Relaxed point defects in ScCuW2O8 (C2/c)

Each is one defect in a periodic cell, named by the atoms that it adds and removes. Nearby atoms may have rearranged, and its site needn't be the most stable one. Unless it was free, the lattice is the bulk crystal's, which may come from another functional.

Sc in place of one O atom (Cu8O63Sc9W16, charge -1, atomic moments summing to 1.8 μB), loosely relaxed in r2SCAN:
96
Lattice="-0.1741 0 9.8983 9.4364 0 4.9493 0 11.5779 0" pbc="T T T"
Sc -0.012 3.903 1.173
Cu 0.062 9.701 1.362
O 3.627 7.99 1.944
O 3.438 5.238 2.138
O 3.393 2.035 2.158
O 3.366 10.967 2.151
O 1.278 0.536 2.767
O 1.375 6.526 2.786
O 1.082 3.877 2.888
O 1.044 9.467 3.126
Sc 4.836 1.978 3.682
Sc 1.858 2.224 3.719
W 2.438 5.001 3.709
Cu 4.736 7.713 3.686
Sc 0.018 7.836 3.68
W 2.335 10.724 3.911
O 3.495 3.521 4.378
O 8.248 3.677 4.405
O 3.587 9.46 4.379
O 8.338 9.339 4.474
O 8.15 0.553 4.642
O 8.082 6.395 4.615
O 3.431 6.419 4.713
O 6.017 5.183 5.22
O 1.308 5.163 5.289
O 6.064 10.944 5.255
O 5.916 2.061 5.42
O 5.822 7.991 5.446
O 1.12 10.81 5.43
O 1.073 2.164 5.547
O 1.128 7.845 5.454
W 2.317 0.695 6.079
Cu 4.652 3.84 6.144
Sc 4.619 9.724 6.107
W 7.152 0.965 6.173
Sc -0.022 3.839 6.219
W 2.371 6.811 6.241
W 6.959 6.804 6.161
O 3.554 1.9 6.824
O 8.27 2.229 6.853
O 8.199 7.862 6.92
O 3.51 8.011 6.934
O 8.018 5.14 7.071
O 3.322 5.165 7.133
O 8.037 10.959 7.129
O 3.326 10.832 7.187
O 6.021 0.623 7.747
O 5.949 6.39 7.712
O 1.226 0.464 7.828
O 1.256 6.389 7.773
O 5.782 3.606 7.933
O 0.992 9.246 7.929
O 5.777 9.429 7.867
O 1.101 3.652 7.964
Cu -0.066 1.816 8.634
Sc 4.598 1.893 8.551
W 6.898 4.848 8.634
W 2.075 10.493 8.613
W 2.35 4.747 8.683
Sc -0.143 7.624 8.667
Cu 4.597 7.747 8.678
W 6.99 10.496 8.658
Cu 8.468 2.035 8.773
O 3.496 3.561 9.425
O 8.109 9.308 9.39
O 8.166 3.803 9.46
O 7.979 6.48 9.544
O 3.364 9.477 9.467
O 8.026 0.446 9.648
O 3.311 0.626 9.592
O 3.283 6.38 9.565
O 1.221 5.168 10.217
O 5.919 5.245 10.193
O 1.147 10.932 10.227
O 5.93 10.917 10.217
O 0.984 2.137 10.447
O 5.795 2.062 10.36
O 1.033 7.907 10.373
O 5.729 8.011 10.414
W 2.148 0.865 11.034
Cu 4.596 3.942 11.108
W 2.289 6.841 11.107
W 6.904 6.838 11.097
Cu 9.223 9.589 11.137
W 7.019 0.997 11.159
Sc 4.516 9.716 11.151
O 8.172 2.18 11.874
O 8.138 7.916 11.889
O 7.981 5.165 12.032
O 7.978 10.969 12.087
O 5.925 0.619 12.696
O 5.91 6.39 12.663
O 5.681 3.606 12.807
O 5.788 9.457 12.843
W 6.85 4.789 13.565
W 7.021 10.505 13.624

Sc in place of one O atom (Cu8O63Sc9W16, charge -3), loosely relaxed in r2SCAN:
96
Lattice="-0.1741 0 9.8983 9.4364 0 4.9493 0 11.5779 0" pbc="T T T"
O 1.085 2.104 0.597
Sc 0.023 3.706 1.232
W 2.348 6.754 1.247
W 2.347 0.871 1.434
O 3.654 2.147 1.938
O 3.54 7.89 1.974
O 3.596 10.918 1.954
O 3.358 5.199 2.192
O 1.276 6.467 2.84
O 1.138 3.756 3.001
O 1.082 9.572 3.024
Cu 1.278 1.842 3.491
W 2.465 10.967 3.505
Sc 4.706 1.925 3.662
W 7.011 4.803 3.684
Cu 4.621 7.734 3.734
Sc -0.033 7.904 3.68
W 2.403 4.835 3.773
O 3.605 9.485 4.341
O 8.296 9.419 4.393
O 3.546 3.624 4.469
O 8.234 3.742 4.474
O 8.112 0.612 4.608
O 8.068 6.471 4.59
O 3.463 0.635 4.74
O 3.309 6.401 4.663
O 6 5.222 5.227
O 6.012 10.929 5.218
O 1.245 11.065 5.24
O 1.252 5.153 5.322
O 5.846 2.077 5.43
O 1.121 2.217 5.471
O 1.058 7.928 5.463
O 5.812 7.984 5.464
Sc 4.544 9.672 6.031
W 7.114 0.98 6.129
Cu 9.408 9.6 6.101
Cu 4.648 3.892 6.194
W 2.267 6.809 6.215
W 6.962 6.804 6.165
Cu -0.013 9.722 6.222
W 2.178 0.938 6.254
O 8.197 2.157 6.905
O 8.201 7.884 6.932
O 3.459 7.967 6.894
O 3.427 2.07 6.973
O 7.937 10.932 6.955
O 8.016 5.117 7.055
O 3.264 5.209 7.129
O 3.223 10.898 7.101
O 5.956 6.378 7.707
O 1.171 0.59 7.76
O 5.962 0.647 7.793
O 1.189 6.45 7.781
O 5.751 3.598 7.917
O 1.034 3.702 7.923
O 5.678 9.487 7.865
O 0.999 9.424 7.988
Sc 9.304 11.231 8.45
W 6.936 4.765 8.607
Cu 4.602 7.672 8.596
Cu -0.117 1.877 8.712
Sc 4.515 1.914 8.696
W 2.278 4.778 8.673
W 2.223 10.567 8.748
W 6.718 10.693 8.769
O 8.141 9.57 9.305
O 3.446 3.612 9.383
O 8.138 3.727 9.416
O 3.383 9.363 9.427
O 3.239 0.58 9.459
O 8.008 6.47 9.516
O 8.074 0.713 9.569
O 3.208 6.37 9.593
O 5.934 5.194 10.176
O 1.168 5.116 10.257
O 5.744 7.926 10.326
O 1.187 10.952 10.268
O 5.77 2.081 10.352
O 0.962 7.865 10.388
O 5.763 10.879 10.397
W 6.979 0.961 11.074
Sc 9.282 3.754 11.135
Cu 4.552 3.901 11.128
W 6.912 6.772 11.076
Sc 4.552 9.44 11.173
O 8.121 7.886 11.841
O 8.151 2.175 11.89
O 7.955 5.144 12.013
O 7.939 10.965 11.994
O 5.892 6.392 12.64
O 5.942 0.661 12.783
O 5.802 9.405 12.818
O 5.683 3.617 12.884
Sc 9.251 7.767 13.583
W 6.927 10.59 13.569

Sc in place of one O atom (Cu8O63Sc9W16, charge +2, atomic moments summing to 0.9 μB), loosely relaxed in r2SCAN:
96
Lattice="-0.1741 0 9.8983 9.4364 0 4.9493 0 11.5779 0" pbc="T T T"
O 1.063 2.159 0.606
Cu 0.05 9.568 1.12
Sc 0.007 3.944 1.175
O 3.556 8.006 1.984
O 3.51 10.981 2.025
O 3.441 2.086 2.126
O 3.417 5.251 2.166
O 1.329 6.501 2.793
O 1.197 3.824 2.885
O 1.112 9.67 2.934
Sc -0.004 11.54 3.377
W 2.599 10.573 3.586
Cu 0.02 2.47 3.726
W 2.464 4.834 3.724
W 6.999 4.764 3.712
Cu 4.75 7.624 3.717
Sc 4.735 1.96 3.76
O 8.285 9.335 4.403
O 3.561 3.61 4.464
O 8.217 3.644 4.466
O 3.613 9.345 4.456
O 3.401 0.559 4.591
O 3.353 6.392 4.65
O 8.096 6.389 4.636
O 8.119 0.574 4.675
O 1.261 11.103 5.004
O 6.015 5.2 5.248
O 1.291 5.174 5.259
O 6.046 10.936 5.279
O 1.051 2.215 5.382
O 1.122 7.944 5.408
O 5.916 2.112 5.507
O 5.843 7.986 5.473
W 2.178 0.996 6.149
W 7.103 0.946 6.182
Sc -0.069 3.969 6.249
Cu 4.657 3.95 6.214
W 2.312 6.824 6.187
W 6.99 6.802 6.176
Sc 4.644 9.659 6.202
O 3.441 2.058 6.885
O 8.231 7.883 6.932
O 3.485 7.973 6.909
O 3.184 10.9 7.021
O 8.366 1.912 7.124
O 8.037 5.108 7.097
O 3.299 5.195 7.13
O 7.961 10.854 7.113
O 1.166 0.598 7.659
O 1.213 6.39 7.716
O 5.986 6.352 7.72
O 5.931 0.494 7.755
O 5.785 3.554 7.943
O 0.952 9.364 7.899
O 1.087 3.651 7.951
O 5.701 9.28 7.956
Sc 4.597 1.889 8.637
W 6.9 4.786 8.645
Cu 4.574 7.577 8.648
W 2.115 10.532 8.627
W 2.344 4.752 8.67
Sc 9.362 7.73 8.667
W 6.781 10.487 8.727
O 8.243 9.51 9.309
O 3.475 3.564 9.425
O 3.338 9.451 9.384
O 3.217 0.607 9.499
O 8.157 3.776 9.487
O 7.948 0.534 9.619
O 3.244 6.366 9.583
O 8.006 6.466 9.561
O 1.199 5.165 10.215
O 5.93 5.218 10.197
O 1.145 10.993 10.167
O 5.842 10.932 10.277
O 5.755 2.079 10.385
O 1.009 7.899 10.35
O 5.737 7.965 10.37
W 2.173 1.039 11.075
Cu 4.588 3.954 11.132
W 2.237 6.82 11.133
W 6.895 6.798 11.127
Sc 4.564 9.527 11.081
Cu 9.248 9.653 11.135
W 7.005 1.053 11.194
O 8.182 2.232 11.835
O 8.123 7.911 11.856
O 7.957 5.176 12.069
O 7.95 11 12.068
O 5.937 0.689 12.745
O 5.899 6.381 12.682
O 5.733 9.485 12.828
O 5.662 3.604 12.854
Cu 9.282 1.878 13.619
Sc 9.275 7.638 13.577
W 6.969 10.532 13.604

Sc in place of one O atom (Cu8O63Sc9W16, charge +4, atomic moments summing to 1 μB), loosely relaxed in r2SCAN:
96
Lattice="-0.1741 0 9.8983 9.4364 0 4.9493 0 11.5779 0" pbc="T T T"
O 3.613 7.992 1.957
O 3.414 10.798 2.009
O 3.279 1.894 2.166
O 3.435 5.237 2.162
O 1.211 0.418 2.612
O 1.366 6.458 2.795
O 1.121 3.827 2.926
O 1.06 9.371 3.046
W 2.399 10.472 3.467
Sc 4.874 1.995 3.561
Sc 1.678 2.082 3.73
W 7.002 4.779 3.738
W 2.471 4.962 3.715
Cu 4.715 7.681 3.706
W 7.122 10.488 3.754
O 3.343 3.435 4.327
O 8.228 3.646 4.43
O 8.287 9.319 4.458
O 3.464 9.415 4.453
O 2.776 0.415 4.657
O 8.071 0.543 4.655
O 3.399 6.344 4.665
O 8.066 6.36 4.668
O 1.292 5.193 5.278
O 6.006 5.164 5.29
O 5.985 10.908 5.277
O 5.782 2.038 5.404
O 1.142 7.891 5.429
O 5.788 7.963 5.448
O 1.029 2.205 5.619
Sc 9.39 3.994 6.149
W 7.069 0.993 6.164
Cu 4.732 3.912 6.245
W 6.949 6.808 6.204
Sc 4.647 9.61 6.189
Cu 9.335 9.662 6.221
Sc -0.058 3.933 6.266
W 2.294 6.79 6.256
W 2.365 1.098 6.479
O 8.219 2.245 6.804
O 8.183 7.9 6.943
O 3.494 7.953 6.924
O 3.583 2.236 7.044
O 3.18 10.901 7.048
O 3.312 5.169 7.147
O 8.045 5.192 7.13
O 8.021 10.975 7.104
O 5.964 6.368 7.75
O 1.172 0.552 7.826
O 6.013 0.623 7.782
O 1.227 6.395 7.763
O 0.937 9.284 7.849
O 5.816 9.425 7.904
O 5.833 3.565 8.012
O 1.119 3.672 7.976
Cu 4.612 7.629 8.634
W 2.082 10.425 8.6
Cu 8.302 2.037 8.721
W 2.377 4.73 8.709
W 6.923 4.83 8.684
Sc 9.358 7.643 8.673
W 7.063 10.485 8.65
Sc 4.735 1.9 8.797
O 8.237 9.34 9.412
O 3.367 9.43 9.361
O 3.233 0.603 9.52
O 3.501 3.561 9.506
O 8.2 3.782 9.483
O 3.268 6.387 9.581
O 8.004 6.432 9.62
O 8.119 0.435 9.667
O 1.219 5.188 10.226
O 5.932 5.225 10.228
O 1.126 10.89 10.169
O 5.979 10.921 10.193
O 0.931 2.197 10.352
O 1.03 7.94 10.379
O 5.748 7.944 10.355
O 5.817 2.047 10.501
W 2.023 0.92 10.905
Sc 4.69 9.57 11.023
Cu 4.609 4.002 11.141
W 2.271 6.851 11.1
W 7.104 0.948 11.198
W 6.875 6.786 11.169
Cu 9.134 9.518 11.186
O 8.197 2.172 11.897
O 8.105 7.865 11.939
O 7.949 5.165 12.093
O 7.975 10.932 12.109
O 5.924 0.573 12.714
O 5.875 6.374 12.712
O 5.64 3.636 12.828
O 5.727 9.432 12.844
Cu 9.195 1.884 13.616
Sc 9.254 7.606 13.656

Sc in place of one O atom (Cu8O63Sc9W16, charge -2, atomic moments summing to 1 μB), loosely relaxed in r2SCAN:
96
Lattice="-0.1741 0 9.8983 9.4364 0 4.9493 0 11.5779 0" pbc="T T T"
O 1.063 2.098 0.645
Sc 0.008 3.737 1.236
Cu 0.055 9.605 1.211
W 2.337 0.884 1.434
O 3.591 7.92 1.923
O 3.639 10.95 1.957
O 3.379 5.203 2.171
O 1.309 6.489 2.826
O 1.14 3.755 2.997
O 1.078 9.623 3.023
Cu 1.296 1.839 3.486
W 2.489 10.978 3.473
Sc 4.637 1.955 3.64
W 7.013 4.796 3.681
W 2.413 4.854 3.738
Cu 4.666 7.714 3.686
Sc -0.057 7.92 3.693
O 3.598 9.452 4.264
O 3.527 3.623 4.453
O 8.24 3.723 4.459
O 8.33 9.401 4.48
O 8.072 6.456 4.593
O 3.463 0.604 4.749
O 8.075 0.632 4.662
O 3.321 6.394 4.653
O 6.004 5.213 5.22
O 6.023 10.935 5.244
O 1.252 5.164 5.295
O 1.251 11.045 5.254
O 5.796 2.134 5.415
O 1.07 7.922 5.449
O 5.809 7.984 5.444
O 1.1 2.204 5.463
Sc 4.484 9.676 5.937
Sc -0.105 3.835 6.148
W 7.034 1.055 6.155
Cu 4.637 3.902 6.203
W 2.275 6.806 6.203
W 6.954 6.804 6.158
Cu -0.036 9.694 6.249
W 2.169 0.948 6.275
O 8.135 2.201 6.929
O 8.191 7.884 6.926
O 3.448 7.98 6.871
O 3.418 2.06 6.992
O 8.018 5.118 7.061
O 3.259 5.199 7.117
O 3.211 10.884 7.096
O 7.909 11.018 7.118
O 5.847 0.608 7.723
O 5.959 6.364 7.698
O 1.164 0.588 7.772
O 1.191 6.437 7.763
O 5.608 9.308 7.826
O 5.752 3.584 7.929
O 1.027 3.684 7.914
O 0.997 9.412 8.005
W 6.936 4.754 8.61
Cu 4.541 7.575 8.601
W 6.619 10.523 8.582
Sc 9.32 11.225 8.6
Cu -0.071 1.877 8.748
Sc 4.532 1.892 8.733
W 2.27 4.765 8.666
W 2.228 10.55 8.748
O 8.159 9.529 9.305
O 3.435 3.601 9.37
O 8.137 3.718 9.425
O 3.409 9.38 9.436
O 3.224 0.579 9.469
O 8.024 6.463 9.524
O 7.87 0.59 9.597
O 3.214 6.358 9.574
O 1.173 5.123 10.246
O 5.94 5.208 10.17
O 5.77 7.942 10.322
O 5.842 10.943 10.311
O 1.204 10.957 10.279
O 5.803 2.138 10.387
O 0.987 7.879 10.386
Cu 4.569 3.92 11.103
W 2.209 6.778 11.137
W 6.928 6.783 11.073
Sc 4.644 9.509 11.15
W 6.978 1.029 11.184
O 3.494 2.161 11.785
O 8.174 2.182 11.877
O 8.132 7.891 11.86
O 7.965 5.141 12.011
O 7.983 11.017 12.086
O 5.903 6.39 12.635
O 5.906 0.662 12.737
O 5.859 9.444 12.825
O 5.684 3.609 12.88
Sc 9.268 7.731 13.595
W 7.002 10.569 13.634

Sc in place of one W atom (Cu8O64Sc9W15, charge -3), loosely relaxed in r2SCAN:
96
Lattice="-0.1741 0 9.8983 9.4364 0 4.9493 0 11.5779 0" pbc="T T T"
Sc 0.058 3.779 1.195
O 3.681 2.269 2.012
O 3.597 7.993 1.965
O 3.389 5.226 2.195
O 3.401 10.9 2.201
O 1.317 6.431 2.808
O 1.265 0.53 2.924
O 1.168 3.687 2.988
O 1.066 9.338 2.981
Sc 4.633 1.887 3.621
W 2.171 10.619 3.645
Cu -0.025 1.827 3.703
W 2.406 4.765 3.73
W 6.999 4.808 3.707
Sc -0.062 7.682 3.712
Cu 4.659 7.738 3.731
O 8.304 9.378 4.443
O 3.561 3.619 4.495
O 8.215 3.764 4.497
O 3.444 9.494 4.477
O 8.07 6.485 4.625
O 3.329 0.632 4.652
O 8.079 0.576 4.651
O 3.335 6.388 4.656
O 1.272 5.15 5.281
O 5.992 5.242 5.258
O 6.025 10.941 5.265
O 1.264 10.968 5.301
O 5.872 2.112 5.435
O 1.091 7.87 5.44
O 1.039 2.185 5.477
O 5.798 8.003 5.469
Sc 4.582 9.72 6.13
W 2.202 0.977 6.187
W 7.081 1.028 6.191
Sc -0.107 3.873 6.17
Cu 4.653 3.905 6.208
W 2.35 6.814 6.205
W 6.951 6.816 6.181
Cu -0.071 9.703 6.199
Cu 9.408 9.705 6.182
O 8.229 2.186 6.949
O 3.503 7.995 6.912
O 3.431 2.082 6.951
O 8.187 7.893 6.957
O 3.298 5.231 7.13
O 8.011 5.155 7.101
O 3.268 10.92 7.069
O 8.05 10.973 7.122
O 1.2 0.552 7.719
O 5.992 0.62 7.75
O 5.952 6.389 7.737
O 1.235 6.448 7.762
O 5.754 3.595 7.918
O 1.067 3.746 7.866
O 1.025 9.363 7.919
O 5.824 9.472 7.894
W 6.918 4.767 8.629
Sc -0.132 7.731 8.641
Cu -0.139 1.849 8.666
Sc 4.57 1.836 8.677
W 2.297 4.774 8.683
Cu 4.603 7.685 8.66
W 7.061 10.535 8.656
W 2.173 10.571 8.716
O 3.466 3.586 9.34
O 3.287 0.549 9.443
O 8.142 3.685 9.415
O 3.41 9.418 9.419
O 8.214 9.358 9.401
O 8.035 0.554 9.604
O 3.264 6.383 9.609
O 7.978 6.425 9.568
O 1.208 5.18 10.232
O 5.911 5.191 10.206
O 1.127 10.903 10.162
O 5.966 10.931 10.222
O 5.855 2.091 10.344
O 0.853 2.321 10.29
O 1.019 7.884 10.389
O 5.716 8 10.41
W 7.05 1.008 11.143
Sc 2.144 1.078 11.111
Cu 4.565 3.853 11.134
W 6.851 6.8 11.117
Sc 4.54 9.727 11.136
W 2.26 6.813 11.152
O 8.213 2.174 11.908
O 8.101 7.865 11.886
O 7.94 5.143 12.038
O 7.983 10.968 12.073
O 5.928 0.622 12.679
O 5.864 6.402 12.672
O 5.716 3.589 12.928
O 5.743 9.47 12.853
W 6.973 10.56 13.616

Sc in place of one W atom (Cu8O64Sc9W15, charge -2, atomic moments summing to 1 μB), loosely relaxed in r2SCAN:
96
Lattice="-0.1741 0 9.8983 9.4364 0 4.9493 0 11.5779 0" pbc="T T T"
Sc 0.055 3.789 1.199
O 3.694 2.287 2
O 3.596 7.995 1.969
O 3.386 5.232 2.202
O 3.401 10.91 2.204
O 1.318 6.428 2.808
O 1.27 0.536 2.924
O 1.176 3.683 2.984
O 1.061 9.342 2.974
Sc 4.636 1.882 3.626
W 2.169 10.616 3.644
Cu -0.021 1.83 3.708
W 2.407 4.765 3.735
W 7.001 4.805 3.705
Sc -0.063 7.679 3.711
Cu 4.655 7.74 3.731
O 8.304 9.379 4.45
O 3.565 3.62 4.499
O 8.219 3.75 4.484
O 3.442 9.498 4.478
O 8.064 6.477 4.62
O 3.331 0.636 4.653
O 8.075 0.583 4.653
O 3.336 6.386 4.66
O 1.274 5.151 5.279
O 5.999 5.231 5.253
O 6.032 10.946 5.266
O 1.264 10.973 5.3
O 5.876 2.119 5.438
O 1.093 7.871 5.441
O 1.037 2.185 5.475
O 5.794 8.001 5.464
Sc 4.581 9.724 6.132
W 2.204 0.981 6.182
W 7.081 1.031 6.199
Sc -0.106 3.883 6.164
Cu 4.656 3.902 6.206
W 2.35 6.82 6.206
W 6.948 6.821 6.179
Cu -0.066 9.705 6.199
Cu 9.408 9.705 6.183
O 3.506 7.993 6.918
O 3.428 2.088 6.951
O 8.234 2.185 6.954
O 8.185 7.892 6.954
O 3.297 5.224 7.136
O 8.011 5.15 7.1
O 3.26 10.926 7.069
O 8.05 10.977 7.124
O 1.202 0.565 7.724
O 5.991 0.617 7.749
O 5.952 6.385 7.733
O 1.238 6.443 7.764
O 5.744 3.6 7.918
O 1.068 3.74 7.87
O 1.018 9.369 7.915
O 5.826 9.471 7.895
W 6.918 4.764 8.623
Sc -0.132 7.728 8.642
Sc 4.568 1.826 8.673
Cu -0.14 1.854 8.668
W 2.3 4.774 8.682
Cu 4.602 7.683 8.661
W 7.064 10.528 8.656
W 2.172 10.566 8.718
O 3.287 0.548 9.446
O 3.468 3.586 9.36
O 8.14 3.68 9.409
O 3.407 9.415 9.417
O 8.219 9.359 9.407
O 8.035 0.555 9.606
O 3.262 6.377 9.612
O 7.966 6.419 9.566
O 1.209 5.175 10.229
O 5.909 5.179 10.209
O 1.126 10.905 10.163
O 5.973 10.93 10.227
O 5.867 2.086 10.339
O 0.838 2.31 10.275
O 1.019 7.884 10.387
O 5.711 7.997 10.407
W 7.051 1.001 11.141
Sc 2.146 1.078 11.113
Cu 4.561 3.85 11.132
W 6.85 6.805 11.118
Sc 4.536 9.73 11.134
W 2.258 6.82 11.154
O 8.218 2.169 11.908
O 8.097 7.867 11.886
O 7.941 5.144 12.04
O 7.985 10.971 12.079
O 5.929 0.623 12.676
O 5.863 6.395 12.67
O 5.71 3.596 12.904
O 5.744 9.468 12.852
W 6.97 10.552 13.618

W in place of one O atom (Cu8O63Sc8W17, charge +2), loosely relaxed in r2SCAN:
96
Lattice="-0.1741 0 9.8983 9.4364 0 4.9493 0 11.5779 0" pbc="T T T"
O 3.582 7.975 1.987
O 3.312 10.971 2.148
O 3.349 2.065 2.212
O 3.351 5.137 2.178
O 1.26 0.644 2.836
O 1.322 6.395 2.796
O 0.98 3.677 2.953
O 1.055 9.398 2.965
Sc 4.972 1.964 3.635
W 2.343 4.787 3.71
W 7.001 4.808 3.704
Cu 4.699 7.628 3.702
Sc -0.052 7.67 3.71
W 2.234 10.544 3.716
W 2.113 2.121 3.914
O 8.226 3.665 4.396
O 8.338 9.318 4.442
O 3.567 3.481 4.497
O 3.52 9.549 4.467
O 8.132 0.528 4.638
O 8.082 6.39 4.64
O 3.376 6.312 4.668
O 1.273 5.143 5.275
O 6.015 5.184 5.252
O 1.286 10.947 5.287
O 6.057 10.896 5.258
O 5.901 2.03 5.419
O 1.16 7.871 5.407
O 5.798 7.962 5.426
O 1.033 2.302 5.506
Sc 9.371 3.942 6.121
W 2.354 0.922 6.155
W 7.151 0.953 6.178
Cu 4.682 3.902 6.202
W 2.379 6.794 6.195
W 6.962 6.814 6.188
Sc 4.698 9.643 6.187
Cu 9.4 9.67 6.191
O 8.25 2.218 6.838
O 3.583 2.019 6.869
O 8.197 7.892 6.931
O 3.521 7.975 6.928
O 3.317 5.175 7.137
O 8.026 5.169 7.11
O 3.282 10.908 7.07
O 8.064 10.957 7.127
O 1.257 6.392 7.734
O 5.96 6.391 7.725
O 1.205 0.576 7.763
O 6.033 0.603 7.757
O 5.789 3.605 7.934
O 1.101 3.657 7.931
O 0.993 9.326 7.897
O 5.825 9.413 7.912
Cu -0.145 1.864 8.632
Sc 4.709 1.922 8.638
Sc -0.14 7.608 8.648
W 2.076 10.56 8.577
Cu 8.812 2.016 8.717
W 2.339 4.741 8.677
W 6.907 4.823 8.667
Cu 4.598 7.668 8.681
W 7.047 10.498 8.671
O 3.496 3.571 9.427
O 8.227 9.344 9.387
O 3.348 9.574 9.426
O 8.128 3.748 9.478
O 8.044 0.503 9.618
O 3.281 0.715 9.597
O 3.265 6.366 9.608
O 7.982 6.461 9.58
O 1.196 5.148 10.207
O 5.92 5.257 10.204
O 5.964 10.903 10.217
O 1.132 10.998 10.212
O 5.806 2.049 10.412
O 0.952 2.177 10.395
O 1.034 7.883 10.376
O 5.693 8.014 10.404
W 2.096 0.937 10.992
Cu 4.583 3.997 11.105
W 2.261 6.805 11.134
W 6.871 6.86 11.13
Sc 4.542 9.688 11.13
Cu 9.316 9.665 11.101
W 7.068 0.975 11.151
Sc 9.309 3.966 11.217
O 8.186 2.189 11.866
O 8.12 7.93 11.885
O 7.955 5.226 12.071
O 7.997 10.95 12.071
O 5.944 0.567 12.684
O 5.886 6.398 12.676
O 5.669 3.649 12.789
O 5.75 9.444 12.846
W 7.006 10.484 13.61

W in place of one O atom (Cu8O63Sc8W17, charge +4), loosely relaxed in r2SCAN:
96
Lattice="-0.1741 0 9.8983 9.4364 0 4.9493 0 11.5779 0" pbc="T T T"
W 2.213 0.766 1.22
W 2.538 3.51 1.5
O 3.51 5.193 2.046
O 3.582 8.051 1.977
O 3.389 11.085 2.201
O 1.314 0.641 2.845
O 1.413 6.38 2.781
O 1.132 3.612 2.852
O 1.1 9.424 2.948
W 6.984 4.806 3.669
Sc -0.061 7.663 3.653
Cu 4.722 7.684 3.686
Sc 4.797 1.821 3.843
W 2.533 4.75 3.776
W 2.213 10.568 3.786
O 8.204 3.637 4.369
O 8.304 9.372 4.43
O 3.624 3.554 4.532
O 3.474 9.489 4.47
O 3.392 6.349 4.626
O 8.087 6.387 4.636
O 8.092 0.605 4.66
O 3.3 0.658 4.677
O 6.033 5.207 5.245
O 1.31 5.117 5.264
O 1.23 10.985 5.296
O 6.025 10.956 5.26
O 1.043 2.232 5.448
O 1.14 7.889 5.382
O 5.792 8.008 5.425
O 5.876 2.11 5.506
Sc 9.112 3.871 6.14
W 2.333 6.81 6.142
W 7.13 0.972 6.217
W 2.184 1.074 6.208
Cu 4.741 3.884 6.212
W 6.931 6.838 6.173
Sc 4.663 9.682 6.19
Cu 9.352 9.682 6.174
O 3.505 7.944 6.9
O 8.202 7.901 6.907
O 3.402 2.123 7.018
O 8.236 2.183 6.982
O 3.382 5.121 7.088
O 8.008 5.199 7.13
O 3.243 10.929 7.112
O 8.057 10.988 7.123
O 1.199 0.615 7.745
O 1.268 6.376 7.744
O 5.953 6.392 7.713
O 5.979 0.587 7.753
O 1.092 3.704 7.911
O 0.991 9.345 7.894
O 5.826 9.45 7.916
O 5.728 3.595 7.991
W 2.357 4.806 8.548
W 2.121 10.537 8.59
Sc 4.64 1.805 8.676
Cu 9.359 1.887 8.704
W 6.907 4.784 8.661
Cu 4.602 7.673 8.658
W 7.059 10.524 8.676
O 8.143 3.71 9.41
O 8.246 9.363 9.373
O 3.294 9.487 9.466
O 8.012 0.589 9.592
O 3.422 3.584 9.583
O 3.19 6.356 9.572
O 7.976 6.46 9.565
O 3.264 0.592 9.651
O 0.989 11.055 10.116
O 5.94 5.25 10.208
O 5.969 10.938 10.218
O 1.26 4.9 10.349
O 5.754 2.081 10.419
O 1.003 7.843 10.357
O 5.689 8.021 10.394
O 0.97 2.241 10.496
W 7.062 1.016 11.149
Cu 4.915 3.84 11.11
Sc 9.32 3.945 11.13
W 6.881 6.874 11.109
Sc 4.585 9.736 11.12
Cu 9.276 9.708 11.133
W 2.277 6.877 11.152
O 8.184 2.228 11.836
O 8.113 7.949 11.871
O 7.947 5.201 12.044
O 7.968 11.017 12.077
O 5.913 0.642 12.7
O 5.884 6.391 12.658
O 5.739 9.484 12.844
O 5.641 3.574 12.912
Cu 9.281 1.927 13.607
Sc 9.241 7.665 13.591
W 6.966 10.553 13.615

W in place of one O atom (Cu8O63Sc8W17, charge +6), loosely relaxed in r2SCAN:
96
Lattice="-0.1741 0 9.8983 9.4364 0 4.9493 0 11.5779 0" pbc="T T T"
W 2.251 0.719 1.228
O 3.597 7.971 1.971
O 3.43 5.053 2.103
O 3.381 11.02 2.195
O 1.321 0.641 2.837
O 1.385 3.607 2.798
O 1.413 6.354 2.815
O 1.092 9.417 2.95
Cu -0.06 1.861 3.745
W 6.959 4.804 3.688
Cu 4.746 7.723 3.698
W 2.211 10.551 3.796
Sc 4.825 1.808 3.885
W 2.51 4.933 3.912
O 3.566 3.591 4.438
O 8.202 3.663 4.396
O 8.303 9.398 4.459
O 3.466 9.475 4.491
O 8.103 0.627 4.642
O 3.295 0.651 4.665
O 3.434 6.413 4.652
O 8.059 6.402 4.655
O 6.029 11.009 5.237
O 1.266 5.143 5.269
O 5.999 5.217 5.256
O 1.23 10.991 5.298
O 1.031 2.239 5.427
O 1.166 7.908 5.4
O 5.902 2.144 5.54
O 5.776 8.028 5.453
Sc 9.119 3.917 6.14
W 7.18 0.994 6.212
W 2.179 1.09 6.193
Cu 4.74 3.859 6.193
W 6.913 6.848 6.189
W 2.353 6.89 6.229
Cu 9.363 9.684 6.184
Sc 4.691 9.76 6.187
O 8.188 7.907 6.922
O 3.411 2.158 6.97
O 8.303 2.19 6.982
O 3.359 5.153 7.041
O 3.506 8.017 6.966
O 7.993 5.208 7.131
O 3.25 10.958 7.118
O 8.067 10.998 7.118
O 1.215 0.631 7.738
O 6.003 0.578 7.73
O 5.939 6.387 7.73
O 1.275 6.422 7.77
O 1.063 3.724 7.88
O 0.98 9.355 7.888
O 5.834 9.449 7.916
O 5.717 3.586 8
W 2.32 4.831 8.503
Sc 4.656 1.774 8.623
Cu -0.145 1.93 8.637
Sc 9.341 7.68 8.62
W 2.124 10.539 8.583
W 6.889 4.777 8.661
Cu 4.62 7.688 8.682
W 7.063 10.528 8.671
O 8.157 3.703 9.371
O 8.249 9.371 9.387
O 3.378 3.547 9.525
O 3.29 9.482 9.458
O 3.276 0.585 9.648
O 7.998 0.588 9.594
O 3.219 6.304 9.588
O 7.973 6.447 9.58
O 0.993 11.054 10.109
O 5.939 5.22 10.222
O 5.96 10.933 10.208
O 1.252 4.886 10.298
O 5.736 2.081 10.403
O 0.981 2.229 10.438
O 1.018 7.802 10.377
O 5.695 7.998 10.395
W 7.03 1.009 11.137
Cu 4.912 3.8 11.117
Sc 9.235 3.892 11.132
W 2.281 6.814 11.145
W 6.885 6.854 11.121
Sc 4.593 9.702 11.111
Cu 9.272 9.715 11.138
W 2.398 3.37 11.232
O 8.154 2.215 11.848
O 8.11 7.934 11.884
O 7.93 5.189 12.058
O 7.955 11.011 12.068
O 5.896 0.623 12.687
O 5.869 6.378 12.663
O 5.646 3.555 12.94
O 5.737 9.462 12.862
Sc 9.198 7.701 13.633
W 6.96 10.559 13.604
